Relaxed crystal structures

AlVO4 (C2221), relaxed in r2SCAN:
{"group": "C222_1", "cell": {"a": 7.886, "b": 7.886, "c": 7.851}, "sites": [["Al", "4b", 0, 0.2287, 0.25], ["V", "4a", 0.2713, 0, 0], ["O", "8c", 0.1472, 0.1004, 0.145], ["O", "8c", 0.1043, 0.3557, 0.3989]]}

AlPaWO7 (R3m), relaxed in r2SCAN:
{"group": "R3m", "cell": {"a": 6.004, "c": 21.599}, "sites": [["Pa", "3a", 0, 0, 0], ["Al", "3a", 0, 0, 0.401], ["W", "3a", 0, 0, 0.5668], ["O", "3a", 0, 0, 0.4843], ["O", "9b", 0.1733, -0.1733, 0.044], ["O", "9b", -0.1734, 0.1734, -0.072]]}

AlTaWO7 (R3m), relaxed in r2SCAN:
{"group": "R3m", "cell": {"a": 5.672, "c": 21.023}, "sites": [["Ta", "3a", 0, 0, 0], ["Al", "3a", 0, 0, 0.3991], ["W", "3a", 0, 0, 0.569], ["O", "3a", 0, 0, 0.484], ["O", "9b", 0.1659, -0.1659, 0.0406], ["O", "9b", -0.1638, 0.1638, -0.0696]]}

AlVO4 (P-1), relaxed in r2SCAN:
{"group": "P-1", "cell": {"a": 5.53, "b": 5.689, "c": 6.46, "alpha": 73.05, "beta": 86.45, "gamma": 63.29}, "sites": [["Al", "2i", 0.1638, 0.2728, 0.1877], ["V", "2i", 0.1783, 0.1095, 0.7344], ["O", "2i", 0.0535, 0.0108, 0.2486], ["O", "2i", 0.0751, 0.3622, 0.8789], ["O", "2i", 0.2114, 0.2477, 0.4754], ["O", "2i", 0.4814, 0.8492, 0.8514]]}

Al3VO7 (R3), relaxed in r2SCAN:
{"group": "R3", "cell": {"a": 7.685, "c": 6.796}, "sites": [["Al", "9b", 0.8081, 0.226, 0.742], ["V", "3a", 0, 0, -0.0084], ["O", "3a", 0, 0, 0.2579], ["O", "9b", 0.5144, 0.436, 0.8601], ["O", "9b", 0.3008, 0.852, 0.5748]]}
